Relaxed crystal structures

Pb2TiO6 (P63/mmc), relaxed in r2SCAN+rVV10:
{"group": "P6_3/mmc", "cell": {"a": 3.252, "c": 26.673}, "sites": [["Pb", "4f", "1/3", "2/3", 0.1516], ["Ti", "2a", 0, 0, 0], ["O", "4e", 0, 0, 0.1106], ["O", "4f", "1/3", "2/3", 0.5307], ["O", "4f", "1/3", "2/3", 0.6927]]}

Pb2TiO6 (P42/mnm), relaxed in r2SCAN+rVV10:
{"group": "P4_2/mnm", "cell": {"a": 4.824, "c": 9.786}, "sites": [["Ti", "2a", 0, 0, 0], ["Pb", "4e", 0, 0, 0.3347], ["O", "4f", 0.2888, 0.2888, 0], ["O", "8j", 0.3138, 0.3138, 0.3458]]}

Pb2TiO6 (Pca21), no spin, relaxed in r2SCAN+rVV10:
{"group": "Pca2_1", "cell": {"a": 5.707, "b": 29.489, "c": 5.209}, "sites": [["Ti", "4a", 0.4137, 0.0364, 0.2518], ["Ti", "4a", 0.9168, 0.109, 0.25], ["Pb", "4a", 0.4478, 0.1894, 0.2295], ["Pb", "4a", 0.9535, 0.2777, 0.2347], ["Pb", "4a", 0.454, 0.3669, 0.2342], ["Pb", "4a", 0.9541, 0.4554, 0.2342], ["O", "4a", 0.375, 0.0028, 0.9141], ["O", "4a", 0.3739, 0.0705, 0.5749], ["O", "4a", 0.8811, 0.0766, 0.588], ["O", "4a", 0.8403, 0.1443, 0.9449], ["O", "4a", 0.3717, 0.1515, 0.8777], ["O", "4a", 0.3234, 0.2322, 0.533], ["O", "4a", 0.8274, 0.2357, 0.5425], ["O", "4a", 0.8318, 0.3191, 0.9227], ["O", "4a", 0.332, 0.3257, 0.9208], ["O", "4a", 0.3255, 0.4094, 0.5388], ["O", "4a", 0.8256, 0.4129, 0.5388], ["O", "4a", 0.8314, 0.4967, 0.9216]]}

Pb2TiO6 (P2/c), relaxed in r2SCAN+rVV10:
{"group": "P2/c", "cell": {"a": 14.628, "b": 5.771, "c": 5.235, "beta": 88.68}, "sites": [["Pb", "2e", 0, 0.1846, 0.25], ["Ti", "4g", 0.1611, 0.6627, 0.2566], ["Pb", "4g", 0.3227, 0.1912, 0.2653], ["Pb", "2f", 0.5, 0.6969, 0.25], ["O", "4g", 0.0789, 0.1195, 0.9024], ["O", "4g", 0.092, 0.5984, 0.9475], ["O", "4g", 0.2302, 0.5977, 0.5665], ["O", "4g", 0.2459, 0.1246, 0.6188], ["O", "4g", 0.4076, 0.0794, 0.95], ["O", "4g", 0.4162, 0.5826, 0.9426]]}

Pb2TiO6 (C2/c), relaxed in r2SCAN+rVV10:
{"group": "C2/c", "cell": {"a": 15.027, "b": 5.867, "c": 5.319, "beta": 100.06}, "sites": [["Ti", "4e", 0, 0.1492, 0.25], ["Pb", "8f", 0.1556, 0.3227, 0.8042], ["O", "8f", 0.0802, 0.3684, 0.4268], ["O", "8f", 0.0683, 0.1002, 0.9689], ["O", "8f", 0.2637, 0.0821, 0.837]]}

Pb2TiO6 (P321), relaxed in r2SCAN+rVV10:
{"group": "P321", "cell": {"a": 8.966, "c": 4.824}, "sites": [["Ti", "1a", 0, 0, 0], ["Ti", "2d", "1/3", "2/3", 0.5017], ["Pb", "3e", 0.3744, 0, 0], ["Pb", "3f", 0.7108, 0, 0.5], ["O", "6g", 0.2067, 0.0794, 0.2237], ["O", "6g", 0.4084, 0.5353, 0.7307], ["O", "6g", 0.2349, 0.7762, 0.2735]]}

Pb2TiO6 (Pbcn), relaxed in r2SCAN+rVV10:
{"group": "Pbcn", "cell": {"a": 4.843, "b": 17.606, "c": 5.221}, "sites": [["Ti", "4c", 0, 0.0555, 0.25], ["Pb", "4c", 0, 0.4003, 0.25], ["Pb", "4c", 0, 0.7208, 0.25], ["O", "8d", 0.214, 0.0302, 0.944], ["O", "8d", 0.2496, 0.3765, 0.9058], ["O", "8d", 0.2296, 0.6977, 0.9151]]}

Pb2TiO6 (Pbcn), relaxed in r2SCAN+rVV10:
{"group": "Pbcn", "cell": {"a": 4.897, "b": 5.798, "c": 15.689}, "sites": [["Ti", "4c", 0, 0.2034, 0.25], ["Pb", "8d", 0.0045, 0.8191, 0.4117], ["O", "8d", 0.2535, 0.3999, 0.2989], ["O", "8d", 0.3042, 0.3798, 0.6481], ["O", "8d", 0.2562, 0.4143, 0.978]]}

Pb2TiO6 (P2/c), relaxed in r2SCAN+rVV10:
{"group": "P2/c", "cell": {"a": 7.115, "b": 5.837, "c": 11.028, "beta": 75.79}, "sites": [["Ti", "2f", 0.5, 0.1842, 0.25], ["Ti", "2e", 0, 0.3105, 0.25], ["Pb", "4g", 0.1683, 0.8206, 0.4155], ["Pb", "4g", 0.6674, 0.6766, 0.4144], ["O", "4g", 0.4726, 0.3882, 0.389], ["O", "4g", 0.8182, 0.408, 0.7297], ["O", "4g", 0.1257, 0.397, 0.0774], ["O", "4g", 0.1272, 0.0833, 0.5603], ["O", "4g", 0.4658, 0.0825, 0.8774], ["O", "4g", 0.787, 0.1342, 0.2219]]}

Pb2TiO6 (Pbcn), relaxed in r2SCAN:
{"group": "Pbcn", "cell": {"a": 14.626, "b": 5.809, "c": 5.257}, "sites": [["Ti", "4c", 0, 0.1625, 0.25], ["Pb", "8d", 0.1617, 0.3115, 0.7336], ["O", "8d", 0.0846, 0.3735, 0.3851], ["O", "8d", 0.0685, 0.1002, 0.9353], ["O", "8d", 0.2538, 0.0808, 0.5454]]}
